Relaxed surfaces of WP6As7Hg7 (R3)

Miller indices refer to the conventional cell with roughly a = 9.1 Å, c = 20.9 Å. A slab's termination, or an adsorbate's site, needn't be the most stable one. Unless it was free, the lattice is the bulk crystal's, which may come from another functional.

A (0001) slab (28 As, 28 Hg, 24 P and 4 W atoms), relaxed in r2SCAN+rVV10 with the first 40 atoms held:
84
Lattice="9.1571 0 0 0.0129 15.8673 0 0 0 25.847" pbc="T T F"
P 5.818 1.093 10.109
P 2.599 2.322 10.105
P 5.272 4.499 10.109
P 1.246 9.027 10.109
P 7.184 10.256 10.105
P 0.7 12.433 10.109
P 8.503 3.456 10.302
P 1.884 5.644 10.302
P 7.88 6.747 10.304
P 3.931 11.39 10.302
P 6.469 13.577 10.302
P 3.308 14.681 10.304
As 1.864 0.41 11.257
As 7.838 1.419 11.263
As 3.979 6.086 11.264
As 6.449 8.344 11.257
As 3.266 9.352 11.263
As 8.564 14.02 11.264
As 4.562 2.639 11.387
As 9.147 10.573 11.387
As 1.331 3.717 11.57
As 7.115 4.899 11.574
As 0.667 7.232 11.572
As 5.916 11.651 11.57
As 2.543 12.833 11.574
As 5.252 15.166 11.572
Hg 0.286 1.977 14.276
Hg 9.147 5.29 14.292
Hg 6.105 6.662 14.273
Hg 2.707 7.22 14.275
Hg 4.871 9.91 14.276
Hg 4.575 13.223 14.292
Hg 1.533 14.596 14.273
Hg 7.292 15.154 14.275
Hg 3.279 1.166 14.354
Hg 6.45 2.268 14.361
Hg 3.914 4.464 14.357
Hg 7.864 9.1 14.354
Hg 1.878 10.201 14.361
Hg 8.499 12.398 14.357
Hg 7.422 4.088 7.141
Hg 1.94 4.365 7.143
Hg 8.958 7.487 7.141
Hg 2.85 12.022 7.141
Hg 6.525 12.299 7.143
Hg 4.386 15.421 7.141
Hg 4.597 2.687 7.285
Hg 0.025 10.621 7.285
Hg 2.678 7.195 7.649
Hg 7.263 15.129 7.649
Hg 0.295 1.987 7.655
Hg 6.148 6.679 7.652
Hg 4.88 9.921 7.655
Hg 1.576 14.612 7.652
W 4.558 7.925 9.615
W 9.143 15.859 9.615
W 4.541 2.63 16.489
W 9.126 10.564 16.489
P 1.233 3.738 17.077
P 7.173 4.957 17.07
P 0.678 7.133 17.075
P 5.818 11.671 17.077
P 2.601 12.89 17.07
P 5.263 15.066 17.075
P 1.883 0.33 17.169
P 7.869 1.473 17.171
P 3.892 6.088 17.174
P 6.468 8.264 17.169
P 3.297 9.407 17.171
P 8.477 14.022 17.174
As 3.946 0.812 18.193
As 6.421 3.023 18.186
As 3.279 4.06 18.2
As 8.531 8.746 18.193
As 1.849 10.957 18.186
As 7.864 11.994 18.2
As 9.13 5.276 18.375
As 4.558 13.21 18.375
As 0.658 1.891 18.455
As 5.859 6.37 18.454
As 2.56 7.566 18.458
As 5.243 9.825 18.455
As 1.287 14.304 18.454
As 7.145 15.5 18.458

A (01-15) slab (42 As, 42 Hg, 36 P and 6 W atoms), relaxed in r2SCAN+rVV10 with the first 56 atoms held:
126
Lattice="15.6016 0 0 -5.3694 17.5223 0 0 0 28.1309" pbc="T T F"
As 11.917 0.85 11.617
As 9.233 9.611 11.617
As 9.309 6.298 12.077
As 6.624 15.059 12.077
P 6.965 6.277 12.175
P 4.28 15.038 12.175
P 6.942 2.885 12.485
P 4.258 11.646 12.485
Hg -0.976 8.637 12.567
Hg -3.66 17.399 12.567
As 9.293 2.863 12.757
As 6.608 11.624 12.757
Hg -0.541 4.623 12.887
Hg -3.226 13.384 12.887
P 4.368 8.135 13.186
P 1.683 16.896 13.186
As 6.723 8.277 13.423
As 4.039 17.038 13.423
Hg 14.765 1.362 13.514
Hg 12.08 10.123 13.514
W 4.015 1.252 13.599
W 1.33 10.013 13.599
P 4.36 4.824 13.696
P 1.676 13.585 13.696
Hg 12.634 6.724 13.759
Hg 9.949 15.485 13.759
As 6.713 4.743 13.967
As 4.028 13.504 13.967
As 6.487 1.394 14.243
As 3.803 10.155 14.243
P 1.601 6.612 14.577
P -1.083 15.373 14.577
Hg 12.225 2.448 14.708
Hg 9.54 11.209 14.708
As 3.94 6.729 15.044
Hg 9.706 8.122 15.003
As 1.255 15.49 15.044
Hg 7.021 16.883 15.003
P 1.509 3.214 15.148
P -1.175 11.975 15.148
Hg 10.361 5.195 15.215
Hg 7.676 13.956 15.215
As 3.855 3.171 15.286
As 1.17 11.932 15.286
As 1.247 8.619 15.746
As -1.438 17.381 15.746
P -1.097 8.598 15.844
P -3.782 17.359 15.844
Hg 9.248 2.197 16.236
P -1.12 5.206 16.154
Hg 6.564 10.958 16.236
P -3.805 13.967 16.154
As 1.231 5.184 16.426
As -1.454 13.945 16.426
Hg 6.998 6.944 16.556
Hg 4.313 15.705 16.556
Hg 9.235 2.86 7.741
Hg 6.551 11.621 7.741
Hg 9.009 5.645 8.118
Hg 6.324 14.406 8.118
Hg 11.123 0.826 8.225
Hg 8.439 9.587 8.225
P 14.203 0.426 9.064
P 11.518 9.187 9.064
Hg 6.942 1.771 9.418
Hg 4.257 10.532 9.418
P 11.743 6.22 9.484
Hg 6.942 7.375 9.534
P 9.058 14.981 9.484
Hg 4.258 16.136 9.534
As 14.486 2.609 9.76
Hg 4.141 7.198 9.835
As 11.801 11.37 9.76
Hg 1.456 15.959 9.835
W 9.809 7.728 9.894
W 7.124 16.489 9.894
Hg 5.044 4.199 9.994
Hg 2.36 12.96 9.994
P 12.286 2.669 10.083
P 9.601 11.431 10.083
As 12.377 7.981 10.761
As 9.692 16.743 10.761
P 9.537 4.276 10.947
P 6.852 13.037 10.947
Hg 4.809 0.211 11.083
Hg 2.125 8.973 11.083
As 11.827 4.604 11.244
As 9.143 13.365 11.244
Hg 1.845 5.754 11.265
Hg -0.84 14.516 11.265
P 9.571 0.903 11.498
P 6.886 9.664 11.498
Hg 2.605 2.943 11.755
Hg -0.08 11.704 11.755
P 14.692 1.771 16.811
P 12.007 10.533 16.811
As 1.413 1.844 17.081
Hg 6.77 3.739 17.057
As -1.272 10.605 17.081
Hg 4.086 12.5 17.057
P 11.852 7.266 17.204
P 9.168 16.028 17.204
Hg 7.293 0.351 17.512
W 11.405 3.263 17.47
Hg 4.608 9.112 17.512
W 8.72 12.024 17.47
As -1.419 7.085 17.609
As -4.104 15.846 17.609
As 13.937 3.72 17.904
As 11.253 12.481 17.904
P 12.001 1.042 18.395
P 9.316 9.804 18.395
As 14.299 0.391 18.647
As 11.615 9.152 18.647
As 11.43 5.529 18.697
As 8.745 14.29 18.697
P 9.59 2.714 19.089
As 7.922 8.016 19.104
P 6.905 11.476 19.089
As 5.237 16.777 19.104
P 9.216 6.184 19.19
P 6.532 14.945 19.19
As 8.056 4.428 19.761
As 5.371 13.189 19.761
As 11.714 2.665 20.019
As 9.029 11.426 20.019

A (10-14) slab (28 As, 28 Hg, 24 P and 4 W atoms, net moment 0.4 μB), relaxed in r2SCAN+rVV10 with the first 52 atoms held:
84
Lattice="9.1571 0 0 -0.0047 12.6282 0 0 0 33.8564" pbc="T T F"
Hg 3.914 11.299 11.707
P 6.456 3.427 12.004
As 5.239 5.451 12.199
P 0.687 2.363 12.468
As 8.551 4.323 12.567
Hg 6.45 9.462 12.911
Hg 0.286 9.172 12.999
P 3.918 1.596 13.199
As 2.53 3.499 13.475
Hg 3.279 8.536 13.507
P 7.171 0.538 13.654
As 5.903 2.507 14.118
P 1.228 12.139 14.329
Hg 7.28 6.919 14.469
W 4.542 10.927 14.488
As 9.134 1.504 14.554
Hg 1.52 6.451 14.772
As 3.253 0.414 15.118
Hg 4.562 5.312 15.538
P 7.863 10.337 15.739
As 6.431 12.195 15.664
Hg 8.486 4.656 16.044
P 1.866 9.412 16.341
As 0.65 11.436 16.536
P 5.254 8.348 16.805
As 3.962 10.308 16.904
Hg 1.865 2.819 17.248
Hg 4.858 2.529 17.336
P 8.486 7.58 17.536
Hg 7.851 1.893 17.844
As 7.098 9.483 17.812
P 2.581 6.523 17.991
As 1.313 8.492 18.455
P 5.8 5.496 18.666
Hg 2.695 0.276 18.806
W 9.114 4.283 18.825
As 4.544 7.489 18.891
Hg 6.088 12.436 19.109
As 7.82 6.399 19.455
Hg 9.129 11.297 19.875
As 1.846 5.551 20.001
P 3.278 3.693 20.076
Hg 3.896 10.641 20.381
P 6.438 2.768 20.678
As 5.222 4.793 20.873
P 0.669 1.705 21.142
As 8.534 3.665 21.241
Hg 6.432 8.804 21.584
Hg 0.269 8.514 21.673
P 3.901 0.937 21.873
As 2.513 2.84 22.149
Hg 3.262 7.878 22.181
Hg 0.104 4.593 7.252
As 1.649 8.178 8.211
P 3.009 6.372 8.672
P 8.684 7.213 8.729
As 4.873 7.612 9.192
Hg 7.364 2.683 9.345
Hg 1.307 2.918 9.595
Hg 2.623 0.477 9.943
W 8.678 5.093 9.984
P 6.32 5.987 10.134
Hg 6.103 0.302 10.336
Hg 2.553 8.969 10.61
As 1.84 5.961 10.716
As 7.954 7.417 10.916
Hg 9.017 11.704 11.08
P 3.334 4.258 11.37
P 7.185 12.533 22.28
As 5.879 1.84 22.777
P 1.355 11.632 22.999
As 9.124 0.892 23.242
Hg 7.887 6.1 23.273
W 4.469 10.01 23.381
Hg 1.703 5.871 23.721
As 3.404 12.373 23.845
Hg 4.78 5.339 24.004
P 8.205 9.744 24.128
As 6.456 11.377 24.208
P 2.569 9.152 24.786
P 5.245 8.208 24.852
As 0.866 10.808 25.109
As 7.54 8.016 25.355
As 4.315 9.953 26.02
